Relaxed structures: Cmcm Gd3NbO7(010) on P-1 HfZrO4(001) [baddeleyite (001)]

1 cell of Gd3NbO7(010) on 2 of HfZrO4(001), with [001] along [1-10]; the film is strained by −1.4% and −3.4% in the plane and +1.7% along its normal. The learned potential PET-MAD placed the film on the substrate, for up to three pairs of terminations. DFT then relaxed up to 6 Å on each side of the interface, with the rest of the substrate held and the rest of the film rigid, and the same atoms of each slab alone.

The interface (24 Gd, 16 Hf, 8 Nb, 120 O and 16 Zr atoms), relaxed in r2SCAN+rVV10:
184
Lattice="-5.1058 5.1936 0 -5.1307 -5.1936 0 0 0 57.6" pbc="T T F"
O -7.01 -1.061 6.749
O -1.892 -1.061 6.749
O -4.662 -3.581 7.07
O -4.649 1.612 7.07
Hf -3.125 -2.327 7.673
Hf -3.113 2.866 7.673
Zr -5.858 0.219 7.878
Zr -0.74 0.219 7.878
O -4.362 -1.016 8.414
O -4.349 4.178 8.414
O -7.433 1.336 8.809
O -2.315 1.336 8.809
O -7.093 -1.351 9.332
O -1.974 -1.351 9.332
O -5.138 -4.221 9.849
O -5.126 0.973 9.849
Zr -8.574 -0.189 10.242
Zr -3.456 -0.189 10.242
Hf -6.318 -2.779 10.625
Hf -6.305 2.415 10.625
O -4.654 -1.647 10.989
O -4.642 3.546 10.989
O -7.881 1.329 11.576
O -2.763 1.329 11.576
O -7.433 -1.22 11.893
O -2.314 -1.22 11.893
O -5.581 -3.424 12.564
O -5.569 1.769 12.564
Hf -3.854 -2.354 12.841
Hf -3.841 2.839 12.841
Zr -6.75 0.25 13.269
Zr -1.632 0.25 13.269
O -5.022 -0.838 13.544
O -5.01 4.355 13.544
O -8.329 1.379 14.256
O -3.211 1.379 14.256
O -7.831 -1.323 14.472
O -2.713 -1.323 14.472
O -6.02 0.894 15.184
O -0.902 0.894 15.184
Zr -9.411 -0.194 15.46
Zr -4.292 -0.194 15.46
Hf -7.201 -2.783 15.888
Hf -7.189 2.41 15.888
O -5.474 -1.713 16.165
O -5.461 3.48 16.165
O -8.753 1.296 16.868
O -3.635 1.296 16.868
O -8.27 -1.251 17.084
O -3.152 -1.251 17.084
O -6.444 -3.435 17.788
O -6.431 1.758 17.788
Hf -4.716 -2.366 18.065
Hf -4.704 2.828 18.065
Zr -7.612 0.239 18.493
Zr -2.494 0.239 18.493
O -5.885 -0.85 18.768
O -5.872 4.344 18.768
O -4.086 -3.826 19.48
O -4.074 1.368 19.48
O -8.694 -1.334 19.696
O -3.575 -1.334 19.696
O -6.883 0.883 20.408
O -1.764 0.883 20.408
Zr -5.155 -0.206 20.684
Zr -5.142 4.988 20.684
Hf -2.945 -2.794 21.112
Hf -2.933 2.399 21.112
O -6.336 -1.725 21.389
O -6.324 3.469 21.389
O -4.489 -3.921 22.078
O -4.49 1.279 22.065
O -4.025 -1.272 22.313
O -3.994 3.928 22.379
O -7.259 1.687 23.005
O -2.145 1.705 22.96
Hf -5.584 -2.392 23.3
Hf -5.589 2.828 23.309
Zr -3.371 0.227 23.675
Zr -8.423 0.226 23.784
O -1.677 -0.908 24.024
O -6.813 -1.008 24.21
O -4.905 1.351 24.632
O -4.834 -3.801 24.651
O -4.427 -1.307 24.94
O -4.496 3.903 25.064
O -2.486 1.051 25.491
O -7.598 0.947 25.749
Zr -0.974 -0.179 25.98
Zr -5.989 -0.278 26.112
Hf -3.719 2.385 26.195
Hf -3.783 -2.759 26.3
O -2.159 -1.506 26.847
O -7.389 -1.707 26.995
O -5.155 -4.086 27.219
O -4.804 1.16 27.271
O -4.849 -1.458 27.49
Gd -6.16 -2.652 28.929
Gd -3.832 -0.16 29.025
O -2.402 1.189 29.909
O -2.478 -1.703 30.137
O -7.509 -1.124 30.138
O -4.668 -3.964 30.164
O -5.262 1.129 30.216
O -5.002 -1.428 30.509
Nb -3.683 -2.748 31.269
Nb -6.302 -0.11 31.298
Gd -1.246 -0.095 31.448
Gd -3.584 2.469 31.438
O -7.544 1.175 32.082
O -4.972 3.774 32.616
O -4.859 -3.495 32.735
O -2.856 -1.525 32.705
O -7.116 -1.318 32.709
O -5.143 0.622 32.767
O -2.429 1.181 32.787
Gd -8.733 -0.003 33.841
Gd -6.348 2.355 33.834
Gd -6.346 -2.781 34.259
Gd -3.623 -0.068 34.255
O -7.539 1.175 35.281
O -5.084 -4.452 35.43
O -8.005 -1.521 35.417
O -4.985 -1.422 35.353
O -1.964 -1.324 35.415
O -4.887 1.609 35.429
O -2.42 1.173 35.977
Gd -3.71 -2.721 36.738
Gd -6.262 -0.124 36.737
Nb -1.143 -0.127 36.737
Nb -3.696 2.471 36.736
O -4.974 3.77 37.499
O -7.636 -1.854 38.044
O -2.335 -0.987 38.045
O -5.452 -4.118 38.057
O -7.538 1.175 38.122
O -4.517 1.273 38.058
O -4.985 -1.421 38.195
Gd -8.912 -0.221 39.222
Gd -6.166 2.569 39.224
Gd -6.177 -2.625 39.611
Gd -3.794 -0.22 39.614
O -4.974 3.772 40.642
O -2.42 1.175 40.714
O -4.529 -3.921 40.776
O -2.519 -1.855 40.791
O -7.453 -0.988 40.79
O -5.44 1.076 40.778
O -4.986 -1.423 41.338
Nb -3.708 -2.724 42.098
Nb -6.262 -0.125 42.097
Gd -1.145 -0.124 42.099
Gd -3.697 2.473 42.098
O -7.539 1.173 42.86
O -4.9 -3.583 43.406
O -2.887 -1.521 43.418
O -7.082 -1.324 43.419
O -5.071 0.742 43.405
O -4.972 3.772 43.483
O -2.42 1.176 43.556
Gd -8.775 -0.043 44.583
Gd -6.302 2.391 44.577
Gd -3.602 -0.032 44.95
Gd -6.368 -2.811 44.952
O -8.075 -1.576 46.027
O -1.867 -1.249 46.01
O -7.538 1.179 46.001
O -5.081 -4.393 46.085
O -4.884 1.563 46.079
O -4.982 -1.423 46.225
O -2.418 1.173 46.628
Gd -6.225 0.058 47.347
Gd -3.773 -2.926 47.356
Nb -1.24 -0.121 47.483
Nb -3.605 2.454 47.482
O -4.976 3.767 48.088
O -7.565 -1.726 48.621
O -2.413 -1.128 48.616
O -4.669 1.259 48.645
O -5.307 -4.115 48.652
O -7.543 1.165 48.895
Gd -8.97 -0.308 49.687
Gd -6.114 2.642 49.678
O -4.984 3.764 50.995

The strained slab of Cmcm Gd3NbO7(010) alone (24 Gd, 8 Nb and 56 O atoms), relaxed in r2SCAN+rVV10:
88
Lattice="-5.1058 5.1936 0 -5.1307 -5.1936 0 0 0 38.4" pbc="T T F"
O -4.954 -1.429 7.467
Gd -6.092 -2.56 8.813
Gd -3.817 -0.299 8.815
O -2.389 1.168 9.684
O -4.636 -3.946 9.909
O -2.425 -1.746 9.924
O -7.485 -1.113 9.923
O -5.272 1.088 9.912
O -4.956 -1.43 10.431
Nb -3.619 -2.755 11.076
Nb -6.293 -0.105 11.078
Gd -1.149 -0.021 11.212
Gd -3.632 2.358 11.208
O -7.509 1.167 11.916
O -4.943 3.764 12.376
O -4.852 -3.579 12.491
O -2.876 -1.554 12.507
O -7.035 -1.305 12.508
O -5.062 0.716 12.494
O -2.392 1.169 12.572
Gd -8.697 -0.034 13.626
Gd -6.321 2.367 13.624
Gd -6.305 -2.8 14.033
Gd -3.606 -0.059 14.033
O -4.955 -1.429 15.135
O -7.509 1.168 15.063
O -5.055 -4.459 15.212
O -7.975 -1.528 15.2
O -1.934 -1.331 15.198
O -4.858 1.602 15.211
O -2.39 1.166 15.76
Gd -3.68 -2.728 16.52
Gd -6.232 -0.131 16.519
Nb -1.113 -0.134 16.519
Nb -3.667 2.464 16.518
O -4.944 3.763 17.281
O -5.422 -4.125 17.839
O -7.606 -1.862 17.826
O -2.305 -0.994 17.827
O -4.487 1.266 17.84
O -7.508 1.167 17.904
O -4.956 -1.428 17.977
Gd -8.882 -0.229 19.004
Gd -6.136 2.562 19.006
Gd -6.147 -2.632 19.393
Gd -3.764 -0.227 19.396
O -4.944 3.765 20.424
O -2.39 1.167 20.496
O -4.499 -3.928 20.558
O -2.489 -1.862 20.573
O -7.423 -0.995 20.572
O -5.41 1.069 20.561
O -4.956 -1.431 21.121
Nb -3.678 -2.731 21.88
Nb -6.232 -0.133 21.879
Gd -1.115 -0.132 21.881
Gd -3.667 2.466 21.88
O -7.51 1.166 22.642
O -4.87 -3.591 23.188
O -2.857 -1.528 23.2
O -7.052 -1.331 23.201
O -5.041 0.735 23.187
O -2.39 1.169 23.338
O -4.942 3.764 23.265
Gd -8.745 -0.051 24.365
Gd -6.272 2.384 24.359
Gd -6.338 -2.818 24.735
Gd -3.572 -0.04 24.732
O -8.046 -1.583 25.809
O -1.837 -1.257 25.792
O -7.508 1.172 25.783
O -5.051 -4.401 25.867
O -4.854 1.556 25.861
O -4.952 -1.43 26.007
O -2.389 1.166 26.41
Gd -3.744 -2.933 27.139
Gd -6.195 0.05 27.13
Nb -1.211 -0.128 27.265
Nb -3.575 2.447 27.264
O -4.946 3.76 27.87
O -5.277 -4.122 28.434
O -7.535 -1.733 28.404
O -2.383 -1.135 28.398
O -4.639 1.252 28.428
O -7.514 1.158 28.677
Gd -8.941 -0.316 29.469
Gd -6.084 2.634 29.46
O -4.954 3.756 30.777

The interface (24 Gd, 16 Hf, 8 Nb, 120 O and 16 Zr atoms), relaxed in r2SCAN+rVV10:
184
Lattice="-5.1058 5.1936 0 -5.1307 -5.1936 0 0 0 57.6" pbc="T T F"
O -7.438 -1.474 6.731
O -2.32 -1.474 6.731
O -5.143 -4.119 7.074
O -5.13 1.075 7.074
Zr -8.68 -0.184 7.628
Zr -3.561 -0.184 7.628
Hf -6.309 -2.714 7.909
Hf -6.297 2.479 7.909
O -4.774 -1.516 8.39
O -4.761 3.677 8.39
O -7.875 1.356 8.797
O -2.757 1.356 8.797
O -7.499 -1.195 9.302
O -2.381 -1.195 9.302
O -5.559 -3.468 9.838
O -5.547 1.725 9.838
Hf -3.865 -2.338 10.213
Hf -3.852 2.856 10.213
Zr -6.73 0.26 10.594
Zr -1.612 0.26 10.594
O -5.064 -0.885 10.958
O -5.051 4.308 10.958
O -8.319 1.36 11.554
O -3.2 1.36 11.554
O -7.856 -1.332 11.864
O -2.737 -1.332 11.864
O -6.02 0.894 12.549
O -0.902 0.894 12.549
Zr -9.411 -0.194 12.825
Zr -4.292 -0.194 12.825
Hf -7.201 -2.783 13.252
Hf -7.189 2.41 13.252
O -5.474 -1.713 13.53
O -5.461 3.48 13.53
O -8.753 1.296 14.233
O -3.635 1.296 14.233
O -8.27 -1.251 14.449
O -3.152 -1.251 14.449
O -6.444 -3.435 15.153
O -6.431 1.758 15.153
Hf -4.716 -2.366 15.43
Hf -4.704 2.828 15.43
Zr -7.612 0.239 15.858
Zr -2.494 0.239 15.858
O -5.885 -0.85 16.133
O -5.872 4.344 16.133
O -4.086 -3.826 16.845
O -4.074 1.368 16.845
O -8.694 -1.334 17.061
O -3.575 -1.334 17.061
O -6.883 0.883 17.773
O -1.764 0.883 17.773
Zr -5.155 -0.206 18.049
Zr -5.142 4.988 18.049
Hf -2.945 -2.794 18.476
Hf -2.933 2.399 18.476
O -6.336 -1.725 18.754
O -6.324 3.469 18.754
O -4.51 -3.909 19.457
O -4.497 1.284 19.457
O -4.014 -1.262 19.673
O -4.002 3.932 19.673
O -7.294 1.747 20.377
O -2.175 1.747 20.377
Hf -5.579 -2.377 20.654
Hf -5.566 2.817 20.654
Zr -8.475 0.228 21.082
Zr -3.357 0.228 21.082
O -6.747 -0.861 21.357
O -1.629 -0.861 21.357
O -4.946 -3.851 22.044
O -4.92 1.357 22.058
O -4.437 -1.355 22.255
O -4.425 3.856 22.351
O -7.715 0.887 22.95
O -2.622 0.916 23.031
Zr -6 -0.201 23.268
Zr -0.922 -0.224 23.292
Hf -3.811 -2.823 23.633
Hf -3.767 2.421 23.793
O -2.081 -1.771 23.942
O -7.27 -1.562 24.165
O -5.4 -3.85 24.591
O -5.306 1.244 24.658
O -4.77 -1.305 24.817
O -4.957 3.946 25.031
O -8.078 1.542 25.568
O -3.012 1.813 25.743
Hf -6.345 -2.416 25.947
Hf -6.534 2.778 25.895
Zr -4.2 0.133 26.244
Zr -9.44 0.291 26.319
O -2.52 -0.945 26.642
O -5.707 -0.894 27.138
O -5.583 -3.746 27.204
O -5.424 1.787 27.295
O -8.429 -0.857 27.557
Gd -6.731 0.016 28.959
Gd -4.181 2.803 29.024
O -8.39 1.358 30.029
O -5.495 -1.471 30.149
O -5.49 1.404 30.091
O -2.606 1.517 30.053
O -5.426 4.295 30.121
O -8.008 -1.149 30.551
Nb -6.746 -2.525 31.242
Nb -9.303 0.207 31.213
Gd -4.333 0.127 31.52
Gd -6.606 2.73 31.516
O -5.484 -3.772 32.068
O -5.926 -1.285 32.708
O -2.923 -1.176 32.668
O -8.146 0.943 32.665
O -2.792 1.908 32.678
O -5.037 4.125 32.693
O -5.473 1.421 32.868
Gd -4.309 -2.587 33.835
Gd -1.531 0.236 33.833
Gd -4.259 2.671 34.248
Gd -6.689 0.182 34.257
O -5.488 -3.769 35.279
O -8.04 -1.173 35.352
O -5.019 -1.075 35.414
O -3.008 0.991 35.429
O -7.942 1.858 35.428
O -5.929 3.922 35.416
O -5.475 1.422 35.976
Gd -6.764 -2.472 36.737
Gd -9.317 0.125 36.736
Nb -4.198 0.122 36.736
Nb -6.751 2.72 36.735
O -2.923 -1.175 37.498
O -5.39 -0.738 38.044
O -5.56 3.588 38.043
O -5.487 -3.77 38.121
O -3.376 1.325 38.055
O -7.571 1.522 38.057
O -8.04 -1.172 38.193
Gd -4.115 -2.375 39.223
Gd -1.73 0.028 39.22
Gd -6.849 0.029 39.612
Gd -4.101 2.817 39.61
O -2.922 -1.172 40.64
O -5.474 1.424 40.713
O -5.574 -1.606 40.79
O -8.494 1.325 40.777
O -2.453 1.522 40.775
O -5.377 4.455 40.789
O -8.04 -1.174 41.337
Nb -6.763 -2.475 42.097
Nb -9.316 0.124 42.096
Gd -4.199 0.125 42.098
Gd -6.751 2.722 42.097
O -5.488 -3.771 42.858
O -5.941 -1.272 43.416
O -8.126 0.991 43.404
O -2.824 1.859 43.405
O -5.006 4.119 43.418
O -2.921 -1.173 43.482
O -5.475 1.425 43.554
Gd -4.251 -2.553 44.576
Gd -1.594 0.206 44.582
Gd -6.657 0.217 44.949
Gd -4.292 2.632 44.951
O -5.487 -3.765 46
O -4.922 -1 46.008
O -6 3.866 46.026
O -3.005 1.049 46.084
O -7.938 1.812 46.078
O -8.036 -1.174 46.224
O -5.473 1.422 46.627
Gd -9.28 0.307 47.346
Gd -6.828 -2.677 47.355
Nb -4.295 0.128 47.482
Nb -6.66 2.703 47.481
O -2.924 -1.177 48.087
O -5.467 -0.879 48.615
O -7.724 1.508 48.644
O -5.489 3.716 48.62
O -3.231 1.328 48.651
O -5.492 -3.779 48.894
Gd -4.063 -2.303 49.677
Gd -1.789 -0.059 49.686
O -2.933 -1.181 50.994
